Relaxed structures from a DFT study of these cases:
- an O vacancy with added N near the interface of amorphous Al2O3 on amorphous InGaZnO4
- an O vacancy near the interface of amorphous Al2O3 on amorphous InGaZnO4

They can include metastable forms and reference structures, such as a clean host or a free molecule. Learned potentials proposed many of the starting structures, and made any amorphous part.

A periodic cell (Al52Ga20In20NO157Zn20, charge +2, net moment 1 μB), relaxed in HSE06:
270
Lattice="11 0 0 0 11 0 0 0 25.6374" pbc="T T T"
Ga 8.472 3.767 0.215
O 7.7 9.579 0.17
O 0.316 10.011 0.233
In 2.625 4.039 0.438
O 5.772 7.301 0.62
Zn 3.535 0.632 0.743
Zn 7.318 0.324 1.008
O 9.082 5.355 1.016
In 3.648 7.642 1.049
In 9.497 9.068 0.968
Ga 5.739 5.411 1.136
In 0.044 6.2 1.087
O 1.486 7.798 1.12
O 3.891 5.519 1.153
O 5.845 3.339 1.296
O 3.059 2.337 1.62
O 9.084 2.695 1.586
Zn 0.009 3.004 1.553
O 3.382 9.878 1.595
O 0.394 1.068 1.693
Zn 1.504 9.765 1.863
O 0.964 4.56 2.141
O 5.875 0.351 2.367
O 8.785 10.668 2.376
O 9.695 7.579 2.466
Ga 5.835 2.164 2.648
O 6.426 5.655 2.88
Zn 8.502 5.841 2.878
Ga 10.358 0.379 3.035
O 4.34 7.753 3.065
Ga 2.838 2.106 3.426
Zn 8.887 2.922 3.512
O 0.37 9.796 3.454
In 4.281 9.93 3.506
O 1.084 6.777 3.68
O 7.214 2.11 3.852
O 4.597 2.709 3.918
Ga 10.754 8.022 3.935
O 2.862 0.399 4.042
Zn 5.023 4.738 4.025
Ga 1.357 4.933 3.951
O 9.318 4.623 4.234
Zn 2.908 7.164 4.242
In 7.386 10.981 4.206
O 1.606 3.066 4.327
In 6.049 7.4 4.325
O 6.036 9.452 4.44
O 10.106 1.499 4.46
O 3.22 5.223 4.549
O 7.92 6.974 5.035
Zn 1.595 10.234 5.01
O 2.973 8.892 5.096
O 6.173 4.252 5.541
O 8.777 10.119 5.492
Ga 5.673 2.461 5.568
Zn 0.13 3.015 5.668
O 10.64 8.165 5.725
O 0.866 4.967 5.867
In 8.263 5.067 5.946
O 6.537 0.926 5.966
O 5.042 6.875 6.118
In 2.777 4.106 6.396
In 9.789 0.589 6.49
O 4.101 2.372 6.605
In 8.682 8.287 6.607
Zn 0.284 6.59 6.71
O 0.835 10.78 6.718
In 3.849 8.333 6.925
O 9.726 2.643 7.019
Zn 2.707 0.978 7.135
O 1.478 2.589 7.175
O 4.138 10.424 7.298
Zn 5.636 5.436 7.394
O 9.411 6.344 7.369
O 1.74 7.731 7.591
In 6.349 10.851 7.693
O 7.443 4.47 7.768
O 7.06 8.856 7.822
Ga 0.819 9.338 7.904
O 3.987 4.537 8.028
O 8.428 0.455 8.131
In 8.07 2.586 8.495
Ga 4.386 2.744 8.575
O 10.121 9.065 8.607
O 6.062 1.922 8.655
In 0.229 3.034 8.807
Zn 8.569 5.528 9.002
O 4.186 8.345 9.023
O 3.307 1.19 9.117
Ga 3.866 10.239 9.19
O 5.907 6.125 9.287
O 1.959 9.781 9.348
O 10.942 1.1 9.524
O 9.43 3.804 9.633
Zn 2.244 7.605 9.571
In 6.279 8.152 9.639
O 5.671 10.408 9.806
O 1.662 3.88 10.017
In 9.337 10.938 9.969
Zn 1.637 0.521 10.135
Ga 9.978 7.905 10.11
O 8.319 7.059 10.219
Ga 4.672 5.295 10.349
O 4.494 3.435 10.389
O 0.472 6.916 10.367
Zn 6.113 1.276 10.562
O 8.066 1.513 10.579
O 3.193 6.421 10.762
Ga 2.846 2.999 11.206
O 9.724 9.371 11.273
In 1.17 5.304 11.579
O 2.16 1.385 11.728
In 9.184 2.847 11.709
Zn 7.525 6.242 11.943
O 5.87 8.469 11.948
O 3.363 9.338 11.867
O 5.418 5.918 12.029
Ga 4.2 7.502 11.981
O 5.219 1.209 12.245
O 10.952 3.634 12.253
O 8.094 4.494 12.413
Zn 4.986 10.317 12.379
O 2.804 4.235 12.534
O 10.089 1.069 12.792
Ga 0.914 1.226 13.055
Ga 9.763 8.914 13.059
O 8.274 7.723 13.214
Ga 2.266 9.088 13.338
Zn 4.328 4.887 13.418
O 0.517 8.253 13.399
O 3.25 7.329 13.528
O 0.566 5.569 13.612
Ga 5.883 2.024 13.707
Ga 6.654 8.395 13.748
O 7.728 2.152 13.799
O 1.473 10.699 13.937
Al 0.061 3.946 14.038
O 5.834 3.83 14.066
Al 7.734 4.007 14.064
O 6.212 10.136 14.085
O 0.981 2.464 14.359
Al 0.64 6.94 14.598
O 9.46 9.92 14.555
In 9.266 1.06 14.771
O 9.435 3.738 14.838
O 7.468 5.495 15.095
O 5.753 7.542 15.244
O 3.055 9.182 15.154
Al 3.595 7.453 15.336
O 5.288 1.408 15.392
O 4.086 5.655 15.384
O 10.186 7.19 15.539
O 1.927 6.732 15.745
Al 1.862 10.37 15.666
Al 6.166 10.889 15.67
Al 5.8 5.617 15.813
O 3.046 3.364 15.899
Al 8.659 6.441 16.035
Al 9.804 8.914 15.953
Al 1.4 2.477 16.096
O 0.64 4.228 16.057
Al 2.389 5.01 16.104
O 7.802 0.299 16.228
O 2.191 0.918 16.337
Al 4.58 2.715 16.429
O 8.21 8.188 16.398
O 0.396 9.579 16.441
O 10.533 1.853 16.544
Al 9.863 3.582 16.65
O 5.73 4.047 16.815
O 5.542 9.698 16.821
Al 6.523 8.155 16.93
O 8.988 5.142 17.218
O 8.109 2.805 17.26
O 3.912 7.611 17.299
O 6.655 6.321 17.395
Al 7.305 4.324 17.578
Al 7.889 1.145 17.77
Al 4.163 9.259 17.81
O 2.672 10.068 17.762
O 4.257 1.831 17.921
O 2.361 5.21 17.888
Al 2.585 0.971 18.138
O 1.544 2.528 18.076
Al 0.922 9.488 18.151
Al 2.721 6.836 18.368
O 10.388 3.559 18.528
Al 10.877 1.758 18.571
O 6.495 0.502 18.692
O 1.306 7.829 18.706
O 6.774 8.431 18.735
O 0.834 0.159 18.831
O 9.299 0.821 18.782
Al 1.207 4.194 18.8
O 10.197 9.047 18.773
Al 7.237 6.723 19.138
O 7.471 4.664 19.323
Al 9.437 4.93 19.342
Al 5.069 1.431 19.437
O 8.983 6.714 19.369
Al 10.648 7.417 19.494
O 0.225 5.615 19.61
O 4.56 9.28 19.604
Al 9.46 10.336 19.709
Al 6.392 9.901 19.791
O 3.298 0.809 19.907
O 3.6 6.646 19.903
O 2.196 4.023 20.33
O 0.5 1.908 20.43
O 5.938 2.735 20.416
O 6.054 6.339 20.421
O 7.973 10.167 20.564
Al 0.985 0.189 20.689
Al 6.184 4.551 20.73
Al 4.905 7.704 20.727
O 2.034 9.687 20.845
O 5.515 0.262 20.899
Al 3.739 10.366 20.886
Al 3.069 5.39 21.019
O 9.59 4.537 21.074
O 10.423 10.472 21.124
O 10.904 7.568 21.272
Al 1.47 2.874 21.467
O 6.188 8.773 21.459
Al 0.112 5.565 21.619
Al 6.581 1.545 21.654
Al 1.677 8.093 21.709
O 4.495 4.579 21.758
O 1.849 6.272 21.904
O 3.639 8.201 21.975
O 8.223 2.084 22.208
Al 7.621 9.496 22.171
O 7.151 4.554 22.287
Al 8.771 3.773 22.362
O 1.064 0.428 22.53
O 2.832 2.321 22.505
O 0.622 3.936 22.519
Al 4.259 3.24 22.902
Al 10.618 10.333 22.868
O 3.836 10.687 22.871
O 5.542 2 23.04
O 9.134 9.038 22.96
O 7.143 0.024 23.1
O 10.288 5.923 23.201
Al 2.496 0.803 23.35
Al 10.217 7.648 23.279
O 0.731 8.805 23.272
O 5.665 6.903 23.489
Al 3.991 8.866 23.535
Al 6.764 5.492 23.665
Al 5.442 0.214 23.803
Al 8.404 1.246 23.8
N 6.957 7.299 23.815
O 9.271 3.701 24.087
O 9.962 0.491 24.155
Al 0.061 4.22 24.16
O 5.384 9.484 24.377
O 4.253 3.59 24.615
O 2.879 8.349 24.736
O 2.129 0.643 24.999
O 10.409 7.719 25.143
Al 1.113 8.521 25.099
O 7.501 1.932 25.178
O 0.455 2.722 25.228
O 6.756 4.6 25.151
O 1.142 5.218 25.158
Al 6.518 8.475 25.238
O 5.118 1.009 25.331
Al 5.741 2.709 25.255
Al 0.412 0.895 25.481

A periodic cell (Al52Ga20In20NO157Zn20, charge +3), relaxed in HSE06:
270
Lattice="11 0 0 0 11 0 0 0 25.6374" pbc="T T T"
Ga 8.458 3.732 0.183
O 7.867 9.858 0.236
O 0.369 10.06 0.287
O 6.051 7.352 0.36
Zn 3.598 0.59 0.667
In 2.455 4.044 0.667
In 3.674 7.632 0.889
O 3.974 5.52 1.003
In 9.584 9.105 1.036
In 0.113 6.244 1.11
O 1.557 7.816 1.072
O 9.386 5.018 1.226
Zn 7.718 0.62 1.266
O 5.71 3.24 1.265
Ga 5.769 5.171 1.266
O 8.781 2.44 1.54
O 3.455 9.82 1.478
O 3.08 2.31 1.604
Zn 10.751 3.083 1.583
O 0.341 1.173 1.729
Zn 1.604 9.748 1.866
O 5.782 0.336 1.976
O 0.984 4.499 2.195
O 9.775 7.527 2.472
Ga 5.758 2.027 2.604
O 8.921 10.578 2.591
O 6.489 5.596 2.913
O 4.534 7.732 2.88
Zn 8.609 5.78 2.953
Ga 10.51 0.366 3.136
In 4.508 9.93 3.304
Ga 2.876 2.036 3.41
Zn 8.791 2.796 3.536
O 0.507 9.757 3.476
O 1.208 6.742 3.606
O 7.145 1.879 3.813
O 2.98 0.291 3.897
O 4.625 2.643 3.922
Ga 10.878 7.973 3.927
Ga 1.407 4.888 3.982
Zn 3.07 7.131 4.089
Zn 5.102 4.689 4.158
O 9.303 4.468 4.253
In 6.182 7.411 4.301
O 6.274 9.47 4.253
O 1.707 2.992 4.382
O 10.071 1.511 4.461
O 3.277 5.194 4.512
In 7.708 10.932 4.493
O 8.043 6.92 5.013
O 3.22 8.806 5.019
Zn 1.82 10.126 4.984
Ga 5.715 2.311 5.564
Zn 0.085 2.816 5.632
O 6.27 4.088 5.561
O 10.76 8.052 5.707
O 0.855 4.852 5.823
O 9.01 10.135 5.856
In 8.301 5.005 5.967
O 6.678 0.874 6.102
O 5.191 6.775 6.06
In 2.767 3.943 6.312
O 4.11 2.225 6.555
Zn 0.366 6.475 6.697
In 8.823 8.202 6.697
O 1.067 10.642 6.716
In 3.997 8.229 6.899
In 10.007 0.398 7.147
Zn 2.745 0.848 7.134
O 9.732 2.501 7.134
O 1.462 2.483 7.159
O 4.243 10.309 7.333
Zn 5.665 5.337 7.416
O 9.49 6.23 7.364
O 1.901 7.559 7.537
O 7.476 4.442 7.799
O 7.074 8.75 7.802
Ga 0.972 9.145 7.829
In 6.421 10.777 7.82
O 3.982 4.437 7.925
O 10.244 8.88 8.424
O 8.393 0.356 8.515
In 8.039 2.552 8.54
Ga 4.356 2.676 8.524
O 6.03 1.886 8.646
In 0.24 3.014 8.778
Zn 8.612 5.508 9.015
O 4.25 8.228 9.026
O 3.309 1.115 9.088
Ga 3.896 10.118 9.21
O 10.916 0.94 9.261
O 5.919 6.023 9.316
O 2.007 9.661 9.332
Zn 2.292 7.473 9.543
In 6.327 8.063 9.629
O 9.477 3.808 9.652
O 5.651 10.363 9.903
Zn 1.623 0.448 10.004
O 1.631 3.856 10.024
Ga 10.019 7.923 10.037
O 8.343 7.064 10.193
O 0.48 6.877 10.344
O 4.466 3.378 10.366
Ga 4.699 5.231 10.408
In 9.333 0.213 10.469
Zn 5.993 1.363 10.564
O 7.915 1.766 10.67
O 3.192 6.334 10.796
Ga 2.823 2.96 11.187
O 9.741 9.337 11.233
O 2.08 1.348 11.616
In 1.169 5.28 11.597
In 9.133 3.062 11.696
O 3.391 9.296 11.832
Zn 7.508 6.35 11.964
Ga 4.199 7.459 11.996
O 5.893 8.398 11.979
O 5.395 5.871 12.073
O 5.173 1.188 12.269
O 10.98 3.546 12.318
Zn 5.035 10.28 12.28
O 10.045 0.963 12.391
O 8.099 4.636 12.482
O 2.766 4.139 12.574
Ga 0.822 1.208 12.915
Ga 9.781 8.91 13.027
O 8.278 7.771 13.243
Ga 2.264 9.094 13.29
Zn 4.302 4.818 13.442
O 0.519 8.247 13.36
O 3.207 7.329 13.52
O 0.487 5.555 13.59
Ga 5.928 1.975 13.696
O 7.79 2.172 13.751
Ga 6.646 8.422 13.782
O 1.438 10.711 13.842
O 5.833 3.776 14.046
Al 10.99 3.936 14.099
Al 7.682 4.052 14.089
O 6.231 10.168 14.089
O 0.541 2.209 14.42
O 9.517 10.008 14.487
Al 0.61 6.942 14.562
In 9.33 1.13 14.748
O 9.353 3.792 14.882
O 7.389 5.557 15.08
O 2.97 9.19 15.139
O 5.69 7.578 15.243
Al 3.531 7.463 15.323
O 5.312 1.43 15.395
O 4.045 5.651 15.368
O 10.156 7.244 15.489
Al 1.768 10.391 15.587
O 1.879 6.709 15.719
Al 6.184 10.919 15.682
O 2.97 3.327 15.808
Al 5.746 5.68 15.84
O 0.606 4.193 15.949
Al 9.769 8.97 15.9
Al 8.633 6.48 15.975
Al 1.292 2.444 16.112
Al 2.347 4.988 16.075
O 7.848 0.332 16.19
O 2.102 0.902 16.334
O 8.162 8.239 16.314
Al 4.541 2.744 16.383
O 0.342 9.625 16.445
O 10.428 1.89 16.661
Al 9.762 3.624 16.698
O 5.678 4.093 16.809
O 5.497 9.735 16.812
Al 6.484 8.191 16.886
O 8.932 5.21 17.186
O 8.058 2.885 17.274
O 3.851 7.634 17.262
O 6.599 6.374 17.399
Al 7.247 4.405 17.599
Al 7.929 1.21 17.715
Al 4.116 9.27 17.8
O 2.646 10.1 17.833
O 4.186 1.881 17.876
O 2.276 5.211 17.858
Al 2.536 0.996 18.145
O 1.485 2.564 18.062
Al 0.888 9.537 18.168
Al 2.66 6.847 18.327
O 6.472 0.6 18.533
Al 10.815 1.802 18.617
O 10.329 3.631 18.562
O 1.252 7.842 18.664
O 6.768 8.513 18.66
O 0.786 0.217 18.844
Al 1.159 4.211 18.841
O 10.191 9.108 18.831
O 9.219 0.853 18.87
Al 7.235 6.819 19.114
O 7.45 4.773 19.339
O 8.977 6.787 19.337
Al 5.037 1.525 19.381
Al 9.397 5.001 19.419
Al 10.636 7.463 19.518
Al 6.375 10.07 19.541
O 4.599 9.313 19.619
O 0.193 5.642 19.674
O 3.576 6.681 19.839
Al 9.384 10.335 19.765
O 3.312 0.866 19.899
O 5.948 2.843 20.312
O 2.164 4.034 20.339
O 0.465 1.972 20.442
O 6.071 6.496 20.418
O 7.859 9.952 20.516
Al 0.907 0.24 20.704
O 5.625 0.31 20.746
Al 6.171 4.696 20.75
Al 4.848 7.767 20.739
O 1.95 9.737 20.805
Al 3.675 10.401 20.88
Al 3.008 5.449 20.958
O 9.468 4.701 21.169
O 10.31 10.576 21.195
O 10.865 7.624 21.303
Al 6.633 1.632 21.499
Al 1.438 2.913 21.52
O 4.476 4.665 21.602
Al 0.078 5.625 21.666
Al 1.646 8.15 21.73
O 1.814 6.311 21.889
O 3.523 8.219 21.914
O 5.933 8.717 21.966
O 8.198 2.226 22.174
Al 7.506 9.486 22.185
O 6.984 4.733 22.446
O 1.075 0.514 22.52
O 0.575 3.991 22.532
Al 8.619 3.964 22.468
O 2.818 2.459 22.609
Al 4.354 3.28 22.699
O 3.834 10.778 22.707
O 5.511 1.977 22.778
Al 10.622 10.426 22.915
O 7.145 0.068 23.035
O 8.995 9 23.019
O 10.339 5.988 23.291
Al 10.172 7.706 23.332
O 0.672 8.891 23.294
Al 2.539 0.849 23.352
Al 4.307 8.595 23.438
Al 5.365 0.313 23.605
Al 8.37 1.284 23.716
Al 6.124 5.318 23.909
O 5.202 6.929 23.854
O 9.274 3.767 24.116
O 9.939 0.559 24.167
O 4.875 4.008 24.227
Al 0.048 4.307 24.178
O 5.338 9.683 24.449
N 6.432 7.178 24.544
O 2.953 8.37 24.627
O 2.088 0.69 24.99
O 4.797 1.268 24.984
O 7.42 2.029 25.015
Al 1.183 8.59 25.065
Al 5.763 2.717 25.189
O 1.197 5.254 25.19
O 10.431 7.768 25.2
O 0.405 2.809 25.319
Al 6.607 8.912 25.286
O 6.917 4.755 25.425
Al 0.419 0.968 25.529
